Relaxed structures from a DFT study of the midpoint of the slip by 1/3[1-100] on (0001) in a random hcp Ti0.917Al0.083 alloy

They can include metastable forms and reference structures, such as a clean host or a free molecule. Learned potentials proposed many of the starting structures, and made any amorphous part.

The alloy (Al6Ti66), relaxed in r2SCAN with the slip held at 50% of its length:
72
Lattice="8.7513 -5.0525 0 0 10.1051 0 -0.7293 -0.421 14.0046" pbc="T T T"
Ti 7.98 -2.207 1.325
Al 5.079 -2.111 1.285
Ti 0.787 0.427 1.284
Ti 3.683 0.499 1.333
Ti 5.11 3.032 1.271
Ti 0.644 5.466 1.309
Ti 3.637 5.509 1.325
Ti 2.233 8.028 1.312
Ti 6.498 0.451 1.387
Ti 8.035 2.917 1.38
Ti 2.194 2.983 1.354
Ti 6.637 5.456 1.374
Ti 8.085 -3.801 3.645
Ti 3.705 -1.25 3.59
Ti 6.584 -1.268 3.584
Ti 2.182 1.237 3.635
Ti 5.066 1.335 3.645
Ti 0.68 3.825 3.609
Ti 3.671 3.821 3.627
Ti 2.179 6.298 3.622
Ti 5.13 6.347 3.594
Ti 0.758 8.798 3.632
Al 8.025 1.267 3.655
Ti 6.567 3.725 3.66
Ti 5.164 -2.057 5.918
Ti 2.173 2.911 5.926
Al 8.038 2.917 5.945
Ti 8.046 -2.114 5.986
Ti 0.709 0.372 5.972
Ti 3.644 0.382 5.988
Ti 6.57 0.473 5.976
Ti 5.069 2.933 6.004
Ti 0.762 5.502 5.974
Ti 3.635 5.486 5.97
Ti 6.597 5.456 5.954
Ti 2.266 7.976 5.957
Ti 6.561 3.762 8.243
Ti 5.093 6.343 8.236
Ti 8.034 -3.767 8.312
Ti 3.657 -1.299 8.294
Ti 6.624 -1.25 8.287
Ti 2.214 1.215 8.288
Ti 5.076 1.187 8.312
Ti 7.991 1.283 8.254
Ti 0.774 3.781 8.283
Ti 3.594 3.832 8.271
Al 2.18 6.334 8.276
Ti 0.662 8.786 8.265
Ti 5.186 -2.09 10.641
Ti 0.752 0.359 10.592
Al 3.636 0.399 10.608
Ti 6.559 0.381 10.649
Ti 2.197 2.886 10.627
Ti 5.044 2.949 10.581
Ti 7.936 2.94 10.624
Ti 6.515 5.421 10.573
Ti 0.785 5.504 10.59
Ti 3.635 5.558 10.596
Ti 2.152 8.014 10.599
Ti 8.016 -2.08 10.662
Ti 7.992 -3.855 12.843
Ti 5.197 -3.763 12.903
Ti 3.671 -1.185 12.892
Ti 2.168 1.221 12.932
Ti 8.018 1.228 12.914
Ti 5.022 1.307 12.876
Ti 0.714 3.814 12.903
Ti 3.6 3.847 12.893
Ti 2.218 6.376 12.886
Ti 0.663 8.79 12.917
Al 6.605 -1.224 12.975
Ti 6.481 3.757 12.958

The alloy (Al6Ti66), relaxed in r2SCAN with the slip held at 50% of its length:
72
Lattice="8.7513 -5.0525 0 0 10.1051 0 0 -0.8421 14.0121" pbc="T T T"
Ti 7.338 -4.227 1.23
Ti 2.897 -1.698 1.163
Ti 1.453 0.802 1.208
Ti 4.355 0.883 1.214
Ti 7.215 0.892 1.154
Ti 8.747 3.33 1.233
Ti 0.017 3.352 1.202
Ti 2.89 3.367 1.191
Ti 5.827 3.387 1.238
Ti 1.544 5.919 1.186
Al 5.861 -1.624 1.265
Ti 4.373 5.962 1.257
Al 0.001 5.886 3.54
Ti 4.334 -1.691 3.649
Ti 2.908 0.847 3.64
Ti 5.753 0.833 3.644
Ti 0.013 0.878 3.628
Ti 7.27 3.334 3.634
Ti 1.438 3.407 3.621
Ti 4.393 3.391 3.636
Ti 1.504 8.386 3.586
Ti 7.38 -1.672 3.661
Ti 3.026 5.91 3.685
Ti 5.863 5.878 3.7
Ti 5.866 -2.472 5.881
Ti 1.44 -0.042 5.924
Ti 7.306 0.075 5.894
Ti 2.921 2.487 5.915
Ti 7.344 5.039 5.94
Ti 1.47 5.085 5.907
Al 0.019 7.554 5.909
Ti 4.369 -0.043 5.966
Ti 0.035 2.5 5.961
Ti 5.79 2.511 5.971
Ti 4.367 5.03 5.968
Ti 2.997 7.566 5.96
Ti 8.728 0.862 8.227
Ti 7.278 3.332 8.234
Al 2.905 5.907 8.249
Ti 5.82 5.936 8.247
Ti 4.398 -1.706 8.316
Ti 7.348 -1.681 8.286
Ti 2.934 0.781 8.287
Ti 5.804 0.78 8.312
Ti 0.025 0.859 8.299
Ti 1.504 3.368 8.29
Ti 4.335 3.399 8.287
Ti 1.381 8.374 8.255
Ti 7.254 5.011 10.546
Ti 1.486 5.083 10.54
Ti 5.901 -2.511 10.637
Ti 8.747 -2.513 10.626
Ti 1.475 -0.05 10.574
Al 4.37 -0.021 10.616
Ti 7.29 -0.038 10.585
Ti 2.933 2.485 10.614
Ti 5.776 2.527 10.58
Ti 8.673 2.505 10.586
Ti 4.361 5.118 10.567
Ti 2.897 7.593 10.555
Al 7.27 -1.679 12.945
Ti 4.4 -1.643 12.944
Ti 0.001 0.799 12.879
Ti 2.9 0.819 12.915
Ti 5.766 0.91 12.911
Ti 7.263 3.347 12.937
Ti 1.426 3.394 12.924
Ti 2.91 5.908 12.859
Ti 5.882 5.928 12.926
Ti 1.416 8.387 12.926
Ti 8.748 0.799 12.953
Ti 4.369 3.451 12.962

The alloy (Al6Ti66), relaxed in r2SCAN with the slip held at 50% of its length:
72
Lattice="8.7513 -5.0525 0 0 10.1051 0 0.7293 -0.421 14.0015" pbc="T T T"
Ti 8.706 -1.762 1.202
Ti 3.008 -1.684 1.207
Al 5.85 -1.654 1.187
Ti 1.473 0.879 1.185
Ti 4.378 0.868 1.223
Ti 2.916 3.39 1.233
Ti 5.796 3.439 1.217
Ti 4.345 5.947 1.217
Ti 7.354 -4.236 1.265
Ti 7.278 0.852 1.261
Ti 8.72 3.31 1.285
Ti 1.445 5.943 1.27
Ti 7.304 -0.895 3.448
Ti 1.511 -0.807 3.411
Ti 5.849 -3.341 3.471
Ti 4.449 -0.883 3.522
Ti 2.964 1.653 3.53
Ti 5.854 1.775 3.524
Ti 1.418 4.19 3.535
Ti 7.3 4.189 3.55
Ti 4.361 4.257 3.517
Ti 8.823 -3.403 3.592
Al 8.7 1.674 3.594
Ti 2.85 6.767 3.596
Al 0.789 7.981 5.846
Ti 6.596 -2.059 5.862
Ti 2.154 0.434 5.905
Ti 3.634 2.893 5.941
Ti 6.577 2.901 5.92
Ti 5.097 5.492 5.945
Ti 8.052 -4.611 6
Ti 3.692 -2.111 5.951
Ti 5.084 0.385 5.971
Ti 8.015 0.383 5.996
Ti 0.741 2.983 5.976
Ti 2.243 5.462 5.997
Ti 6.534 -3.746 8.217
Ti 8.014 3.733 8.191
Ti 5.075 3.826 8.215
Ti 0.712 6.344 8.201
Al 3.647 6.333 8.249
Ti 2.104 8.817 8.206
Ti 5.15 -1.283 8.275
Ti 8.077 -1.292 8.27
Ti 3.65 1.175 8.27
Ti 6.5 1.228 8.266
Ti 0.767 1.293 8.302
Ti 2.231 3.782 8.272
Ti 7.976 5.432 10.542
Ti 6.637 -2.098 10.619
Ti 2.207 0.353 10.584
Al 5.104 0.401 10.585
Ti 8.016 0.387 10.596
Ti 3.658 2.905 10.602
Ti 6.506 2.947 10.558
Ti 0.735 2.973 10.627
Ti 2.215 5.504 10.569
Ti 5.088 5.546 10.552
Ti 0.657 7.983 10.577
Ti 3.613 8.016 10.552
Ti 6.616 -3.762 12.898
Ti 5.113 -1.226 12.887
Al 7.997 -1.249 12.923
Ti 0.712 1.231 12.852
Ti 3.662 1.259 12.887
Ti 6.514 1.308 12.874
Ti 2.16 3.815 12.922
Ti 8.003 3.788 12.893
Ti 5.089 3.862 12.886
Ti 0.704 6.27 12.922
Ti 3.625 6.336 12.864
Ti 2.156 8.786 12.904

The alloy (Al6Ti66), relaxed in r2SCAN with the slip held at 50% of its length:
72
Lattice="8.7513 -5.0525 0 0 10.1051 0 -0.7293 0.421 14.0271" pbc="T T T"
Ti 7.327 -4.228 1.207
Ti 2.98 -1.673 1.168
Al 5.855 -1.65 1.17
Ti 1.47 0.82 1.167
Ti 4.383 0.885 1.175
Ti 7.273 0.857 1.196
Ti -0.038 3.304 1.163
Ti 2.891 3.383 1.207
Ti 5.803 3.42 1.188
Ti 1.461 5.934 1.196
Ti 4.366 5.959 1.16
Ti -0.005 8.386 1.244
Ti 5.849 -3.338 3.482
Ti 7.329 -0.863 3.451
Ti 4.45 -0.807 3.529
Ti 0.043 1.701 3.525
Ti 2.942 1.66 3.525
Ti 5.787 1.737 3.547
Ti 4.375 4.249 3.529
Ti 7.29 4.159 3.531
Al 0.006 6.737 3.531
Ti 2.93 6.725 3.548
Ti 1.477 9.209 3.538
Ti 1.403 4.219 3.555
Ti 3.014 -1.668 5.823
Ti 5.877 -1.672 5.761
Ti 7.262 0.835 5.764
Ti 1.46 0.851 5.783
Ti 2.894 3.373 5.818
Ti 7.355 5.848 5.808
Ti 1.473 5.892 5.835
Ti 4.416 5.892 5.784
Al 0.023 8.369 5.805
Ti -0.018 3.376 5.909
Ti 5.824 3.353 5.894
Ti 4.343 0.842 5.951
Ti 5.081 -2.892 8.211
Ti 6.628 -0.428 8.21
Ti 2.231 2.016 8.249
Ti 7.992 2.083 8.211
Al 2.193 7.179 8.217
Ti 0.654 9.653 8.246
Ti 8.062 -2.966 8.276
Ti 3.698 -0.393 8.348
Ti 5.086 2.094 8.324
Ti 0.75 4.559 8.327
Ti 6.489 4.622 8.305
Ti 3.595 4.681 8.252
Ti 0.752 1.209 10.534
Ti 6.562 1.218 10.543
Ti 6.522 6.292 10.516
Ti 0.768 6.354 10.498
Ti 3.644 6.389 10.542
Ti 2.165 8.849 10.504
Ti 5.18 -1.259 10.608
Ti 8.005 -1.256 10.608
Al 3.637 1.255 10.602
Ti 2.204 3.745 10.593
Ti 5.033 3.793 10.595
Ti 7.942 3.758 10.561
Ti 2.16 7.191 12.835
Ti 8.021 -2.987 12.855
Ti 5.172 -2.918 12.902
Ti 3.643 -0.398 12.908
Al 6.536 -0.408 12.91
Ti 2.192 2.104 12.892
Ti 5.062 2.14 12.903
Ti 7.995 2.06 12.925
Ti 6.548 4.635 12.912
Ti 0.702 4.664 12.933
Ti 3.617 4.698 12.92
Ti 0.701 9.637 12.921

The alloy (Al6Ti66), relaxed in r2SCAN with the slip held at 50% of its length:
72
Lattice="8.7513 -5.0525 0 0 10.1051 0 0 0.8421 14.0068" pbc="T T T"
Al 5.859 -1.659 1.16
Ti 8.71 -1.736 1.174
Ti 1.484 0.823 1.173
Ti 4.382 0.89 1.154
Ti 7.267 0.852 1.239
Ti 8.736 3.343 1.246
Ti 2.89 3.387 1.199
Ti 5.812 3.42 1.183
Ti 1.461 5.937 1.219
Ti 7.319 5.869 1.215
Ti 4.362 5.951 1.197
Ti 2.987 8.426 1.183
Ti 7.322 -0.853 3.46
Ti 4.441 -0.813 3.475
Ti 0.056 1.686 3.511
Ti 2.924 1.658 3.481
Ti 5.791 1.744 3.505
Ti 7.297 4.14 3.525
Ti 1.409 4.236 3.499
Ti 4.389 4.248 3.524
Al 0.013 6.741 3.541
Ti 2.926 6.722 3.542
Ti 5.826 6.776 3.474
Ti 1.485 9.207 3.503
Ti 5.898 -1.624 5.793
Ti 1.431 0.795 5.83
Ti 7.294 0.89 5.84
Ti 2.897 3.325 5.816
Ti 7.338 5.871 5.788
Al 0.021 8.393 5.827
Ti 3.005 8.393 5.833
Ti 4.359 0.815 5.87
Ti 0.008 3.361 5.87
Ti 5.817 3.353 5.906
Ti 1.494 5.928 5.877
Ti 4.36 5.895 5.897
Ti 5.896 6.765 8.046
Ti 4.4 -0.934 8.127
Ti 2.862 1.623 8.103
Ti 5.834 1.592 8.133
Ti 8.665 1.716 8.122
Ti 7.307 4.221 8.125
Ti 1.41 9.248 8.148
Ti 7.327 -0.789 8.194
Ti 0.019 1.729 8.168
Ti 1.486 4.235 8.155
Ti 4.335 4.191 8.177
Al 2.918 6.716 8.2
Ti 7.26 -3.439 10.484
Al 4.355 1.718 10.509
Ti 8.71 4.128 10.549
Ti 8.726 -0.871 10.599
Ti 2.898 -0.771 10.554
Ti 5.88 -0.839 10.601
Ti 1.414 1.621 10.595
Ti 7.344 1.629 10.583
Ti 2.921 4.23 10.58
Ti 5.789 4.189 10.573
Ti 1.438 6.801 10.597
Ti 4.428 6.793 10.575
Ti 2.926 2.528 12.819
Ti 5.788 2.555 12.829
Ti 2.913 7.601 12.809
Ti 8.735 -2.564 12.851
Ti 5.895 -2.501 12.863
Ti 4.371 0.049 12.859
Al 7.262 0.017 12.899
Ti 8.723 2.487 12.92
Ti 1.414 5.084 12.87
Ti 4.354 5.124 12.879
Ti 7.29 5.057 12.853
Ti 1.43 10.035 12.887

The alloy (Al6Ti66), relaxed in r2SCAN with the slip held at 50% of its length:
72
Lattice="8.7513 -5.0525 0 0 10.1051 0 0.7293 0.421 14.0073" pbc="T T T"
Ti 8.716 -1.748 1.124
Ti 5.807 3.438 1.149
Ti 4.367 5.961 1.126
Ti 2.964 8.42 1.125
Al 5.881 -1.669 1.168
Ti 1.49 0.802 1.188
Ti 7.261 0.835 1.161
Ti 4.373 0.908 1.169
Ti 2.887 3.409 1.18
Ti 8.744 3.363 1.184
Ti 7.319 5.849 1.224
Ti 1.459 5.935 1.183
Ti 7.329 -0.836 3.44
Ti 8.801 -3.363 3.526
Ti 4.433 -0.82 3.492
Ti 2.926 1.652 3.526
Ti 5.795 1.733 3.534
Al 8.745 1.694 3.501
Ti 1.404 4.234 3.497
Ti 7.299 4.154 3.525
Ti 4.381 4.256 3.481
Ti 2.933 6.726 3.508
Ti 5.851 6.767 3.497
Ti 1.486 9.19 3.493
Ti 8.77 -1.686 5.823
Ti 5.899 -1.631 5.774
Ti 1.436 0.795 5.827
Ti 7.299 0.894 5.81
Ti 2.905 3.322 5.775
Al 8.761 3.335 5.805
Ti 5.797 3.352 5.844
Ti 1.492 5.934 5.823
Ti 4.367 5.902 5.813
Ti 7.322 5.87 5.818
Ti 3.008 8.403 5.796
Ti 4.368 0.8 5.877
Ti 8.731 1.701 8.14
Ti 4.338 4.242 8.122
Ti 7.273 4.188 8.117
Al 2.904 6.748 8.121
Ti 5.83 6.77 8.131
Ti 1.39 9.218 8.119
Ti 8.766 -3.367 8.18
Ti 4.402 -0.863 8.211
Ti 7.365 -0.832 8.169
Ti 2.925 1.62 8.191
Ti 5.775 1.631 8.212
Ti 1.513 4.207 8.152
Ti 7.235 0.84 10.435
Ti 2.941 3.359 10.448
Ti 5.788 3.37 10.448
Ti 8.671 3.383 10.418
Ti 1.474 5.883 10.445
Ti 7.286 5.905 10.438
Ti 4.36 5.962 10.401
Ti 2.883 8.398 10.391
Ti 5.91 -1.68 10.476
Ti 8.816 -1.73 10.452
Ti 1.463 0.799 10.474
Al 4.337 0.804 10.57
Al 8.026 -0.406 12.812
Ti 5.046 4.658 12.836
Ti 3.603 7.151 12.802
Ti 6.597 -2.929 12.882
Ti 2.223 -0.422 12.85
Ti 0.746 1.998 12.906
Ti 3.6 2.167 12.932
Ti 6.507 2.182 12.899
Ti 7.979 4.63 12.853
Ti 2.135 4.656 12.87
Ti 0.716 7.137 12.915
Ti 5.172 -0.404 12.958

The alloy (Al6Ti66), relaxed in r2SCAN with the slip held at 50% of its length:
72
Lattice="8.7496 -5.0516 0 0 10.1031 0 -0.7291 -0.421 14.0161" pbc="T T T"
Al 5.075 2.949 1.225
Ti 8.058 -2.101 1.253
Ti 3.636 0.447 1.335
Ti 7.976 2.925 1.317
Ti 0.778 5.525 1.344
Ti 3.636 5.545 1.346
Ti 2.158 8.055 1.312
Ti 5.068 -2.111 1.361
Ti 0.67 0.436 1.364
Ti 6.619 0.413 1.354
Ti 2.221 2.935 1.37
Ti 6.51 5.476 1.368
Ti 8.014 -3.752 3.647
Ti 3.662 -1.308 3.626
Ti 6.597 -1.304 3.615
Ti 5.082 1.269 3.576
Ti 6.501 3.727 3.606
Ti 0.747 3.849 3.604
Ti 3.674 3.781 3.598
Al 5.111 6.296 3.644
Ti 0.671 8.868 3.635
Ti 2.135 1.221 3.664
Ti 8.067 1.277 3.679
Ti 2.219 6.366 3.664
Ti 5.193 -2.15 5.943
Ti 5.062 2.893 5.927
Ti 8.105 -2.075 5.963
Al 0.72 0.412 5.965
Ti 3.637 0.369 5.957
Ti 6.572 0.418 5.964
Ti 2.174 2.912 5.954
Ti 7.968 2.996 5.97
Ti 0.781 5.507 5.989
Ti 3.67 5.5 6.002
Ti 6.551 5.451 5.962
Ti 2.172 8.017 5.992
Ti 8.02 -3.834 8.263
Ti 3.729 -1.278 8.257
Ti 6.587 -1.276 8.272
Ti 2.162 1.232 8.286
Ti 5.099 1.262 8.256
Ti 8.078 1.285 8.295
Ti 0.757 3.806 8.285
Ti 3.607 3.785 8.262
Ti 6.519 3.769 8.272
Al 2.209 6.317 8.298
Ti 5.096 6.343 8.31
Ti 0.732 8.836 8.266
Ti 8.047 -2.1 10.579
Ti 0.721 0.396 10.619
Ti 3.641 0.42 10.612
Ti 6.591 0.417 10.598
Ti 5.105 2.913 10.621
Ti 8.013 2.954 10.63
Ti 0.796 5.449 10.643
Al 3.652 5.513 10.598
Ti 6.487 5.45 10.638
Ti 2.176 8.024 10.586
Ti 5.092 -2.1 10.661
Ti 2.171 2.927 10.657
Ti 3.669 3.86 12.843
Ti 7.963 -3.778 12.872
Ti 6.542 -1.294 12.904
Ti 3.57 -1.198 12.919
Ti 5.132 1.208 12.874
Ti 8.014 1.225 12.942
Ti 6.574 3.722 12.91
Ti 2.226 6.353 12.891
Ti 0.704 8.812 12.925
Ti 2.196 1.299 12.966
Ti 0.707 3.773 12.952
Al 5.111 6.328 12.995

The alloy (Al6Ti66), relaxed in r2SCAN with the slip held at 50% of its length:
72
Lattice="8.7496 -5.0516 0 0 10.1031 0 0 -0.8419 14.028" pbc="T T T"
Ti 5.824 -1.655 1.145
Ti 7.273 -4.139 1.2
Ti 2.864 -1.662 1.247
Ti 4.332 0.893 1.226
Ti 7.317 0.874 1.18
Ti 2.887 3.338 1.155
Ti 0.034 3.37 1.205
Al 5.82 3.393 1.213
Ti 4.38 5.971 1.185
Ti 0.024 8.374 1.189
Ti 1.385 0.818 1.278
Ti 1.514 5.866 1.253
Ti 4.403 -1.761 3.636
Ti 7.338 -1.737 3.619
Ti 8.743 0.881 3.63
Ti 7.247 3.315 3.623
Ti 1.502 3.446 3.57
Ti 4.355 3.352 3.634
Al 5.839 5.867 3.607
Ti 1.405 8.494 3.634
Ti 2.903 0.826 3.658
Ti 5.816 0.763 3.661
Ti 0.048 0.878 3.714
Ti 2.881 5.967 3.713
Ti 5.927 -2.566 5.914
Ti 7.31 -0.005 5.941
Ti 2.898 2.497 5.908
Ti 5.777 2.462 5.903
Ti 8.715 2.572 5.91
Ti 7.274 5.034 5.891
Ti 4.403 5.075 5.947
Ti 4.368 -0.065 5.951
Al 1.457 -0.011 5.967
Ti 0.082 2.566 5.966
Ti 1.487 5.079 5.958
Ti 2.906 7.613 5.982
Ti 8.728 -4.254 8.283
Ti 4.448 -1.697 8.28
Ti 7.317 -1.682 8.281
Ti 2.898 0.813 8.273
Ti 5.828 0.84 8.285
Ti 7.256 3.345 8.271
Ti 1.483 3.378 8.275
Ti 4.331 3.368 8.285
Ti 0.054 5.921 8.278
Al 2.95 5.898 8.277
Ti 5.833 5.908 8.276
Ti 1.467 8.409 8.262
Ti 5.827 -2.533 10.612
Ti 1.43 -0.009 10.568
Ti 4.374 -0.013 10.602
Ti 7.312 -0.002 10.594
Ti 0.025 2.529 10.574
Ti 2.923 2.507 10.604
Ti 5.832 2.515 10.602
Ti 8.725 2.545 10.596
Ti 1.529 5.034 10.594
Ti 7.224 5.021 10.586
Al 4.374 5.074 10.599
Ti 2.917 7.595 10.59
Ti 8.705 -4.191 12.928
Ti 7.288 -1.715 12.928
Ti 2.856 0.825 12.917
Ti 5.815 0.867 12.937
Ti 1.443 3.375 12.919
Ti 4.412 3.37 12.945
Ti 0.066 5.866 12.906
Ti 2.952 5.947 12.915
Al 5.816 5.884 12.928
Ti 1.44 8.433 12.924
Ti 4.335 -1.662 12.978
Ti 7.28 3.31 12.97

The alloy (Al6Ti66), relaxed in r2SCAN with the slip held at 50% of its length:
72
Lattice="8.7496 -5.0516 0 0 10.1031 0 0.7291 -0.421 14.0164" pbc="T T T"
Ti 7.249 -4.145 1.224
Ti 2.834 -1.627 1.245
Ti 1.368 0.839 1.219
Ti 4.366 0.868 1.239
Ti 7.304 0.871 1.191
Ti 8.697 3.33 1.221
Ti 0.09 3.384 1.228
Ti 2.975 3.375 1.221
Al 5.822 3.392 1.207
Ti 1.489 5.904 1.234
Ti 4.412 5.93 1.227
Ti 5.8 -1.731 1.268
Ti 8.691 -3.318 3.509
Ti 7.355 -0.831 3.471
Ti 2.838 1.702 3.463
Ti 5.855 1.696 3.484
Ti 4.391 4.133 3.543
Ti 7.263 4.172 3.523
Ti 2.956 6.76 3.539
Ti 1.36 9.256 3.495
Ti 4.346 -0.845 3.552
Ti 8.814 1.652 3.561
Ti 1.555 4.22 3.56
Al 5.804 6.745 3.608
Al 2.232 0.377 5.871
Ti 8.019 0.444 5.949
Ti 3.627 2.939 5.931
Ti 0.782 2.977 5.943
Ti 6.473 2.953 5.887
Ti 3.731 -2.13 5.962
Ti 6.682 -2.078 5.965
Ti 5.095 0.38 5.951
Ti 5.079 5.411 6.037
Ti 8.049 5.427 5.955
Ti 2.194 5.548 5.959
Ti 0.642 8.003 5.97
Ti 0.741 1.221 8.216
Ti 3.62 1.231 8.219
Ti 6.567 1.267 8.23
Ti 2.216 3.807 8.25
Ti 7.967 3.77 8.241
Ti 2.193 8.828 8.188
Ti 6.546 -3.753 8.254
Ti 5.19 -1.271 8.255
Ti 8.054 -1.274 8.259
Ti 5.059 3.774 8.282
Ti 0.774 6.327 8.289
Al 3.666 6.32 8.274
Ti 2.164 0.399 10.529
Ti 3.637 -2.089 10.575
Ti 6.551 -2.11 10.635
Ti 5.103 0.423 10.594
Ti 8.021 0.412 10.594
Ti 3.636 2.917 10.615
Ti 6.576 2.924 10.584
Ti 0.754 2.96 10.568
Ti 2.276 5.44 10.604
Al 5.113 5.504 10.589
Ti 7.949 5.453 10.58
Ti 0.713 8.032 10.588
Ti 9.417 -3.776 12.858
Ti 8.009 -1.304 12.915
Ti 5.076 -1.237 12.949
Ti 3.589 1.24 12.886
Ti 6.542 1.298 12.909
Ti 8.014 3.75 12.919
Ti 2.185 3.783 12.921
Ti 5.147 3.804 12.896
Ti 0.779 6.294 12.878
Al 6.544 6.307 12.934
Ti 3.698 6.361 12.879
Ti 2.159 8.843 12.879

The alloy (Al6Ti66), relaxed in r2SCAN with the slip held at 50% of its length:
72
Lattice="8.7496 -5.0516 0 0 10.1031 0 -0.7291 0.421 14.0164" pbc="T T T"
Ti 7.263 -4.152 1.176
Ti 5.825 -1.721 1.18
Ti 1.388 0.851 1.244
Ti 4.35 0.868 1.205
Ti 7.302 0.862 1.197
Ti 2.96 3.342 1.221
Ti 0.06 3.385 1.195
Al 5.822 3.386 1.192
Ti 1.507 5.914 1.188
Ti 4.395 5.953 1.158
Ti -0.044 8.398 1.224
Ti 2.826 8.459 1.194
Ti 4.407 -0.879 3.52
Ti 7.32 -0.882 3.525
Ti 5.811 1.694 3.493
Ti 4.396 4.196 3.518
Ti 7.23 4.162 3.516
Ti 1.498 4.257 3.513
Al 5.846 6.722 3.486
Ti 1.383 -0.791 3.61
Ti 2.853 1.644 3.611
Ti -0.004 1.71 3.569
Ti 0.034 6.736 3.57
Ti 2.953 6.772 3.562
Ti 5.877 -1.753 5.8
Ti 2.951 -1.634 5.805
Ti 4.366 0.793 5.847
Ti 7.278 0.841 5.815
Ti 5.781 3.314 5.801
Ti 2.918 3.43 5.825
Ti 7.276 5.841 5.769
Ti 1.485 5.886 5.826
Ti 4.426 5.9 5.796
Ti 0.084 3.433 5.869
Ti -0.054 8.42 5.882
Al 1.467 0.832 5.96
Ti 8.003 -2.975 8.246
Ti 5.098 -2.905 8.238
Ti 6.593 -0.461 8.225
Ti 3.618 4.622 8.217
Ti 6.579 4.61 8.209
Al 2.178 7.186 8.205
Ti 3.676 -0.336 8.284
Ti 5.136 2.069 8.254
Ti 8.069 2.101 8.283
Ti 2.219 2.162 8.321
Ti 0.729 4.55 8.283
Ti 0.694 9.624 8.335
Ti 2.204 -1.266 10.533
Ti 8.03 -1.256 10.548
Ti 0.713 1.273 10.525
Ti 5.108 3.775 10.526
Ti 0.805 6.301 10.538
Al 3.648 6.331 10.544
Ti 6.51 6.275 10.516
Ti 5.106 -1.254 10.578
Ti 6.571 1.233 10.568
Ti 3.644 1.275 10.591
Ti 2.19 3.782 10.624
Ti 7.963 3.795 10.584
Ti 2.239 7.194 12.844
Ti 7.968 -2.933 12.876
Ti 3.614 -0.41 12.938
Ti 6.551 -0.447 12.911
Ti 2.123 2.09 12.926
Ti 5.099 2.143 12.91
Ti 8.076 2.083 12.891
Ti 0.728 4.642 12.906
Ti 3.681 4.63 12.896
Ti 6.548 4.584 12.915
Al 5.093 7.144 12.88
Ti 0.689 9.695 12.917

The alloy (Al6Ti66), relaxed in r2SCAN with the slip held at 50% of its length:
72
Lattice="8.7496 -5.0516 0 0 10.1031 0 0 0.8419 14.0089" pbc="T T T"
Ti 5.822 -1.717 1.192
Ti 1.394 0.855 1.191
Ti 4.343 0.859 1.208
Ti 7.3 0.864 1.195
Ti 2.968 3.349 1.19
Ti 8.699 3.346 1.191
Ti 0.065 3.398 1.211
Al 5.815 3.382 1.175
Ti 1.513 5.916 1.206
Ti 4.396 5.94 1.18
Ti 7.252 5.943 1.201
Ti 2.838 8.461 1.217
Ti 8.74 -3.344 3.544
Ti 4.398 -0.892 3.51
Ti 7.315 -0.882 3.489
Ti 2.854 1.65 3.515
Ti 5.807 1.691 3.49
Ti 4.396 4.197 3.512
Ti 7.226 4.16 3.476
Ti 1.51 4.267 3.514
Ti 0.047 6.726 3.528
Al 5.834 6.72 3.505
Ti 1.408 9.305 3.519
Ti 2.945 6.795 3.556
Ti 5.94 -1.717 5.823
Al 1.449 0.832 5.838
Ti 4.368 0.78 5.85
Ti 7.297 0.831 5.832
Ti 2.895 3.317 5.832
Ti 5.815 3.307 5.836
Ti 8.693 3.417 5.809
Ti 7.291 5.849 5.801
Ti 0.063 3.405 5.872
Ti 1.513 5.938 5.894
Ti 4.378 5.955 5.888
Ti 2.902 8.44 5.898
Ti 2.907 1.612 8.12
Ti 0.018 1.684 8.149
Ti 8.728 1.752 8.141
Ti 4.334 4.183 8.087
Ti 7.223 4.219 8.147
Ti 5.93 6.727 8.096
Ti 1.432 9.265 8.113
Ti 4.473 -0.929 8.191
Ti 7.33 -0.808 8.183
Ti 5.816 1.682 8.157
Ti 1.493 4.251 8.175
Al 2.91 6.713 8.225
Ti 7.293 1.629 10.548
Ti 1.423 1.658 10.531
Ti 8.726 4.175 10.523
Ti 2.933 4.281 10.535
Al 4.409 6.795 10.502
Ti 7.295 -3.403 10.569
Ti 2.89 -0.8 10.571
Ti 5.801 -0.845 10.622
Ti 4.376 1.665 10.574
Ti 0.056 4.19 10.582
Ti 5.847 4.172 10.575
Ti 1.442 6.747 10.634
Ti 1.406 -0.004 12.848
Ti 2.867 2.532 12.824
Ti 4.407 5.068 12.843
Ti 2.984 7.618 12.831
Al 5.823 -2.538 12.887
Ti 8.688 -2.503 12.869
Ti 4.336 0.03 12.902
Ti 7.295 -0.026 12.875
Ti 5.817 2.533 12.892
Ti 1.471 5.034 12.895
Ti 7.297 5 12.881
Ti 0.019 7.567 12.862
